Relaxed crystal structures

GaSi4Te (R3m), relaxed in r2SCAN+D4:
{"group": "R3m", "cell": {"a": 3.898, "c": 63.593}, "sites": [["Si", "3a", 0, 0, 0.0185], ["Si", "3a", 0, 0, 0.9812], ["Si", "3a", 0, 0, 0.6972], ["Si", "3a", 0, 0, 0.6358], ["Si", "3a", 0, 0, 0.7342], ["Si", "3a", 0, 0, 0.5988], ["Si", "3a", 0, 0, 0.4127], ["Si", "3a", 0, 0, 0.2536], ["Ga", "3a", 0, 0, 0.4502], ["Ga", "3a", 0, 0, 0.2161], ["Te", "3a", 0, 0, 0.1378], ["Te", "3a", 0, 0, 0.8619]]}

GaTe (C2/m), relaxed in r2SCAN+D4:
{"group": "C2/m", "cell": {"a": 17.705, "b": 4.086, "c": 10.588, "beta": 105.7}, "sites": [["Ga", "4i", 0.0628, 0, 0.0825], ["Ga", "4i", 0.7391, 0, 0.3017], ["Ga", "4i", 0.6379, 0, 0.4164], ["Te", "4i", 0.6543, 0, 0.0525], ["Te", "4i", 0.0414, 0, 0.3246], ["Te", "4i", 0.3385, 0, 0.3261]]}

GaTe (Cmc21), relaxed in r2SCAN+D4:
{"group": "Cmc2_1", "cell": {"a": 4.079, "b": 23.64, "c": 15.394}, "sites": [["Ga", "4a", 0, 0.9344, 0.2714], ["Ga", "4a", 0, 0.8353, 0.2302], ["Ga", "4a", 0, 0.5691, 0.3372], ["Ga", "4a", 0, 0.2005, 0.1645], ["Ga", "4a", 0, 0.5663, 0.18], ["Ga", "4a", 0, 0.2034, 0.3216], ["Te", "4a", 0, 0.4599, 0.3772], ["Te", "4a", 0, 0.3099, 0.1248], ["Te", "4a", 0, 0.001, 0.1294], ["Te", "4a", 0, 0.7686, 0.3717], ["Te", "4a", 0, 0.1139, 0.4246], ["Te", "4a", 0, 0.6558, 0.0769]]}

GaAl2Te3 (Cmc21), relaxed in r2SCAN+D4:
{"group": "Cmc2_1", "cell": {"a": 4.087, "b": 23.875, "c": 15.589}, "sites": [["Al", "4a", 0, 0.9364, 0.2722], ["Al", "4a", 0, 0.8327, 0.2333], ["Al", "4a", 0, 0.5692, 0.3455], ["Al", "4a", 0, 0.1996, 0.159], ["Ga", "4a", 0, 0.5675, 0.1873], ["Ga", "4a", 0, 0.2012, 0.3172], ["Te", "4a", 0, 0.4606, 0.3784], ["Te", "4a", 0, 0.3084, 0.1274], ["Te", "4a", 0, 0.0028, 0.1333], ["Te", "4a", 0, 0.7658, 0.3713], ["Te", "4a", 0, 0.1153, 0.4278], ["Te", "4a", 0, 0.6535, 0.0767]]}

Ga8Si48Te7 (R3m), relaxed in r2SCAN+D4:
{"group": "R3m", "cell": {"a": 7.72, "c": 82.222}, "sites": [["Si", "3a", 0, 0, 0.0146], ["Si", "9b", 0.5, 0.5, 0.0143], ["Si", "3a", 0, 0, 0.9857], ["Si", "9b", 0.5, 0.5, 0.9855], ["Si", "3a", 0, 0, 0.3571], ["Si", "9b", 0.8327, 0.1673, 0.0239], ["Si", "3a", 0, 0, 0.3093], ["Si", "9b", 0.8335, 0.1665, 0.9761], ["Si", "3a", 0, 0, 0.3856], ["Si", "9b", 0.8326, 0.1674, 0.0525], ["Si", "3a", 0, 0, 0.2808], ["Si", "9b", 0.8335, 0.1665, 0.9475], ["Si", "3a", 0, 0, 0.7292], ["Si", "9b", 0.1667, 0.8333, 0.0616], ["Si", "3a", 0, 0, 0.6048], ["Si", "9b", 0.1665, 0.8335, 0.938], ["Si", "3a", 0, 0, 0.7583], ["Si", "9b", 0.1666, 0.8334, 0.0901], ["Si", "3a", 0, 0, 0.5762], ["Si", "9b", 0.1665, 0.8335, 0.9094], ["Si", "3a", 0, 0, 0.0995], ["Si", "9b", 0.4974, 0.5026, 0.1], ["Si", "3a", 0, 0, 0.8999], ["Si", "9b", 0.5001, 0.4999, 0.9001], ["Ga", "3a", 0, 0, 0.1285], ["Ga", "9b", 0.4802, 0.5198, 0.1292], ["Ga", "3a", 0, 0, 0.8709], ["Ga", "9b", 0.5001, 0.4999, 0.8712], ["Te", "9b", 0.8331, 0.1669, 0.1446], ["Te", "3a", 0, 0, 0.1882], ["Te", "9b", 0.8326, 0.1674, 0.8547]]}

Ge8AsTe (Cmc21), relaxed in r2SCAN+D4:
{"group": "Cmc2_1", "cell": {"a": 3.941, "b": 13.264, "c": 38.405}, "sites": [["Ge", "4a", 0, 0.2345, 0.2556], ["Ge", "4a", 0, 0.0522, 0.2461], ["Ge", "4a", 0, 0.9614, 0.3017], ["Ge", "4a", 0, 0.3252, 0.2001], ["Ge", "4a", 0, 0.7807, 0.2892], ["Ge", "4a", 0, 0.5061, 0.2123], ["Ge", "4a", 0, 0.6902, 0.3445], ["Ge", "4a", 0, 0.5967, 0.1568], ["Ge", "4a", 0, 0.5074, 0.3356], ["Ge", "4a", 0, 0.7792, 0.1664], ["Ge", "4a", 0, 0.4178, 0.3917], ["Ge", "4a", 0, 0.8682, 0.1104], ["Ge", "4a", 0, 0.2367, 0.378], ["Ge", "4a", 0, 0.0499, 0.1232], ["Ge", "4a", 0, 0.134, 0.4307], ["Ge", "4a", 0, 0.1531, 0.0703], ["As", "4a", 0, 0.9496, 0.4301], ["As", "4a", 0, 0.3377, 0.072], ["Te", "4a", 0, 0.6872, 0.4708], ["Te", "4a", 0, 0.603, 0.0294]]}

Ge8SbTe (Cmc21), relaxed in r2SCAN+D4:
{"group": "Cmc2_1", "cell": {"a": 4.001, "b": 13.456, "c": 38.638}, "sites": [["Ge", "4a", 0, 0.2419, 0.2556], ["Ge", "4a", 0, 0.0602, 0.246], ["Ge", "4a", 0, 0.9679, 0.3011], ["Ge", "4a", 0, 0.3341, 0.2007], ["Ge", "4a", 0, 0.788, 0.2886], ["Ge", "4a", 0, 0.5142, 0.2128], ["Ge", "4a", 0, 0.6958, 0.3432], ["Ge", "4a", 0, 0.6066, 0.158], ["Ge", "4a", 0, 0.5143, 0.3343], ["Ge", "4a", 0, 0.7876, 0.1678], ["Ge", "4a", 0, 0.4219, 0.3893], ["Ge", "4a", 0, 0.8793, 0.1129], ["Ge", "4a", 0, 0.2442, 0.3755], ["Ge", "4a", 0, 0.0581, 0.1255], ["Ge", "4a", 0, 0.1481, 0.4289], ["Ge", "4a", 0, 0.1539, 0.0716], ["Sb", "4a", 0, 0.9523, 0.4331], ["Sb", "4a", 0, 0.3505, 0.0692], ["Te", "4a", 0, 0.7037, 0.4683], ["Te", "4a", 0, 0.6015, 0.0314]]}

GaSi7Te2 (Cmc21), relaxed in r2SCAN+D4:
{"group": "Cmc2_1", "cell": {"a": 3.881, "b": 12.946, "c": 38.763}, "sites": [["Si", "4a", 0, 0.2311, 0.2553], ["Si", "4a", 0, 0.0504, 0.2444], ["Si", "4a", 0, 0.9575, 0.2968], ["Si", "4a", 0, 0.324, 0.2029], ["Si", "4a", 0, 0.7765, 0.2867], ["Si", "4a", 0, 0.505, 0.213], ["Si", "4a", 0, 0.6854, 0.3393], ["Si", "4a", 0, 0.5961, 0.1603], ["Si", "4a", 0, 0.5062, 0.3277], ["Si", "4a", 0, 0.7752, 0.172], ["Si", "4a", 0, 0.4062, 0.3779], ["Si", "4a", 0, 0.8751, 0.1218], ["Si", "4a", 0, 0.2274, 0.371], ["Si", "4a", 0, 0.0541, 0.1287], ["Ga", "4a", 0, 0.1586, 0.4283], ["Ga", "4a", 0, 0.1224, 0.0712], ["Te", "4a", 0, 0.9469, 0.4194], ["Te", "4a", 0, 0.3346, 0.0804], ["Te", "4a", 0, 0.6699, 0.4703], ["Te", "4a", 0, 0.6138, 0.0291]]}

GaGe2Si15Te2 (Cmc21), relaxed in r2SCAN+D4:
{"group": "Cmc2_1", "cell": {"a": 3.874, "b": 12.869, "c": 71.866}, "sites": [["Ge", "4a", 0, 0.2344, 0.253], ["Ge", "4a", 0, 0.0472, 0.2471], ["Si", "4a", 0, 0.9584, 0.2764], ["Si", "4a", 0, 0.3233, 0.2237], ["Si", "4a", 0, 0.7785, 0.2707], ["Si", "4a", 0, 0.5031, 0.2294], ["Si", "4a", 0, 0.6857, 0.2989], ["Si", "4a", 0, 0.596, 0.2012], ["Si", "4a", 0, 0.5049, 0.2931], ["Si", "4a", 0, 0.7768, 0.2069], ["Si", "4a", 0, 0.4128, 0.3215], ["Si", "4a", 0, 0.8689, 0.1786], ["Si", "4a", 0, 0.2316, 0.3158], ["Si", "4a", 0, 0.0501, 0.1843], ["Si", "4a", 0, 0.1394, 0.3441], ["Si", "4a", 0, 0.1422, 0.1559], ["Si", "4a", 0, 0.9583, 0.3384], ["Si", "4a", 0, 0.3234, 0.1617], ["Si", "4a", 0, 0.8665, 0.3668], ["Si", "4a", 0, 0.4152, 0.1333], ["Si", "4a", 0, 0.6853, 0.3611], ["Si", "4a", 0, 0.5964, 0.139], ["Si", "4a", 0, 0.5925, 0.3894], ["Si", "4a", 0, 0.6891, 0.1107], ["Si", "4a", 0, 0.4116, 0.3837], ["Si", "4a", 0, 0.8701, 0.1163], ["Si", "4a", 0, 0.3208, 0.4121], ["Si", "4a", 0, 0.9609, 0.088], ["Si", "4a", 0, 0.1418, 0.406], ["Si", "4a", 0, 0.1399, 0.0941], ["Si", "4a", 0, 0.0447, 0.4335], ["Si", "4a", 0, 0.2368, 0.0667], ["Ge", "4a", 0, 0.8619, 0.43], ["Ge", "4a", 0, 0.4196, 0.0701], ["Ga", "4a", 0, 0.7937, 0.4616], ["Ga", "4a", 0, 0.4876, 0.0385], ["Te", "4a", 0, 0.5829, 0.456], ["Te", "4a", 0, 0.6988, 0.0441], ["Te", "4a", 0, 0.3077, 0.4842], ["Te", "4a", 0, 0.9764, 0.0158]]}

GaSi7Te2 (Cmc21), relaxed in r2SCAN+D4:
{"group": "Cmc2_1", "cell": {"a": 3.866, "b": 13.091, "c": 38.004}, "sites": [["Si", "4a", 0, 0.2332, 0.2553], ["Si", "4a", 0, 0.0536, 0.2437], ["Si", "4a", 0, 0.9602, 0.297], ["Si", "4a", 0, 0.3265, 0.2021], ["Si", "4a", 0, 0.7802, 0.2872], ["Si", "4a", 0, 0.5066, 0.2117], ["Si", "4a", 0, 0.6842, 0.3399], ["Si", "4a", 0, 0.6028, 0.1589], ["Si", "4a", 0, 0.5074, 0.3287], ["Si", "4a", 0, 0.7793, 0.1705], ["Ga", "4a", 0, 0.4095, 0.3818], ["Ga", "4a", 0, 0.8771, 0.1177], ["Si", "4a", 0, 0.2285, 0.3719], ["Si", "4a", 0, 0.0585, 0.1268], ["Si", "4a", 0, 0.1436, 0.4256], ["Si", "4a", 0, 0.1433, 0.0728], ["Te", "4a", 0, 0.95, 0.4276], ["Te", "4a", 0, 0.3371, 0.072], ["Te", "4a", 0, 0.6919, 0.4656], ["Te", "4a", 0, 0.5963, 0.0324]]}

GaGe2Si15Te2 (Cmc21), relaxed in r2SCAN+D4:
{"group": "Cmc2_1", "cell": {"a": 3.866, "b": 12.938, "c": 71.025}, "sites": [["Si", "4a", 0, 0.2337, 0.2529], ["Si", "4a", 0, 0.0528, 0.2473], ["Si", "4a", 0, 0.9604, 0.2759], ["Si", "4a", 0, 0.3261, 0.2243], ["Si", "4a", 0, 0.7796, 0.2701], ["Si", "4a", 0, 0.5069, 0.2301], ["Si", "4a", 0, 0.6873, 0.2987], ["Si", "4a", 0, 0.5992, 0.2015], ["Si", "4a", 0, 0.5063, 0.2931], ["Si", "4a", 0, 0.7803, 0.2071], ["Si", "4a", 0, 0.4139, 0.3217], ["Si", "4a", 0, 0.8727, 0.1784], ["Si", "4a", 0, 0.2331, 0.3158], ["Si", "4a", 0, 0.0533, 0.1844], ["Si", "4a", 0, 0.1408, 0.3444], ["Si", "4a", 0, 0.1456, 0.1558], ["Si", "4a", 0, 0.9598, 0.3389], ["Si", "4a", 0, 0.3268, 0.1612], ["Si", "4a", 0, 0.8672, 0.3676], ["Si", "4a", 0, 0.4194, 0.1326], ["Si", "4a", 0, 0.6867, 0.3616], ["Si", "4a", 0, 0.5997, 0.1387], ["Si", "4a", 0, 0.594, 0.39], ["Si", "4a", 0, 0.6924, 0.1103], ["Si", "4a", 0, 0.4143, 0.3846], ["Si", "4a", 0, 0.8723, 0.1154], ["Si", "4a", 0, 0.322, 0.4132], ["Si", "4a", 0, 0.9648, 0.0869], ["Ge", "4a", 0, 0.1416, 0.4076], ["Ge", "4a", 0, 0.1447, 0.0928], ["Ga", "4a", 0, 0.0486, 0.4371], ["Ga", "4a", 0, 0.2376, 0.0634], ["Ge", "4a", 0, 0.8653, 0.431], ["Ge", "4a", 0, 0.4215, 0.0689], ["Si", "4a", 0, 0.78, 0.4605], ["Si", "4a", 0, 0.5066, 0.0393], ["Te", "4a", 0, 0.5852, 0.4617], ["Te", "4a", 0, 0.7016, 0.0389], ["Te", "4a", 0, 0.3275, 0.482], ["Te", "4a", 0, 0.9604, 0.0176]]}

GaGe2Si15Te2 (P-3m1), relaxed in r2SCAN+D4:
{"group": "P-3m1", "cell": {"a": 3.867, "c": 134.756}, "sites": [["Si", "2d", "1/3", "2/3", 0.0029], ["Si", "2d", "1/3", "2/3", 0.0205], ["Si", "2d", "1/3", "2/3", 0.9737], ["Si", "2d", "1/3", "2/3", 0.9563], ["Si", "2c", 0, 0, 0.0494], ["Si", "2c", 0, 0, 0.0669], ["Si", "2d", "1/3", "2/3", 0.0726], ["Si", "2d", "1/3", "2/3", 0.09], ["Ge", "2d", "1/3", "2/3", 0.9039], ["Si", "2d", "1/3", "2/3", 0.8861], ["Si", "2c", 0, 0, 0.1196], ["Si", "2c", 0, 0, 0.137], ["Si", "2d", "1/3", "2/3", 0.1428], ["Si", "2d", "1/3", "2/3", 0.1602], ["Si", "2d", "1/3", "2/3", 0.834], ["Si", "2d", "1/3", "2/3", 0.8166], ["Ge", "2c", 0, 0, 0.1894], ["Si", "2c", 0, 0, 0.2072], ["Si", "2d", "1/3", "2/3", 0.2129], ["Si", "2d", "1/3", "2/3", 0.2304], ["Si", "2d", "1/3", "2/3", 0.7639], ["Si", "2d", "1/3", "2/3", 0.7464], ["Si", "2c", 0, 0, 0.2593], ["Si", "2c", 0, 0, 0.2767], ["Ge", "2d", "1/3", "2/3", 0.2828], ["Si", "2d", "1/3", "2/3", 0.3006], ["Si", "2d", "1/3", "2/3", 0.6937], ["Si", "2d", "1/3", "2/3", 0.6763], ["Si", "2c", 0, 0, 0.3295], ["Si", "2c", 0, 0, 0.3469], ["Si", "2d", "1/3", "2/3", 0.3527], ["Si", "2d", "1/3", "2/3", 0.3701], ["Ge", "2d", "1/3", "2/3", 0.6239], ["Ga", "2d", "1/3", "2/3", 0.6059], ["Te", "2c", 0, 0, 0.4041], ["Te", "2d", "1/3", "2/3", 0.4309], ["Si", "2d", "1/3", "2/3", 0.5573], ["Te", "2c", 0, 0, 0.4544], ["Te", "2d", "1/3", "2/3", 0.481], ["Ga", "2c", 0, 0, 0.4911]]}

GaGe2Si15Te2 (C2/m), relaxed in r2SCAN+D4:
{"group": "C2/m", "cell": {"a": 12.942, "b": 3.867, "c": 35.328, "beta": 91.41}, "sites": [["Si", "4i", 0.9099, 0, 0.0057], ["Si", "4i", 0.1864, 0, 0.0519], ["Si", "4i", 0.3663, 0, 0.0402], ["Si", "4i", 0.4626, 0, 0.0977], ["Si", "4i", 0.6428, 0, 0.0864], ["Si", "4i", 0.7392, 0, 0.144], ["Si", "4i", 0.919, 0, 0.1322], ["Si", "4i", 0.0153, 0, 0.1896], ["Si", "4i", 0.1956, 0, 0.1786], ["Si", "4i", 0.2921, 0, 0.2362], ["Si", "4i", 0.4716, 0, 0.2241], ["Si", "4i", 0.5683, 0, 0.2812], ["Si", "4i", 0.7473, 0, 0.2706], ["Si", "4i", 0.8436, 0, 0.328], ["Ge", "4i", 0.023, 0, 0.3165], ["Ga", "4i", 0.1199, 0, 0.3758], ["Ge", "4i", 0.3026, 0, 0.3639], ["Si", "4i", 0.3919, 0, 0.4233], ["Te", "4i", 0.5869, 0, 0.4252], ["Te", "4i", 0.8487, 0, 0.4667]]}
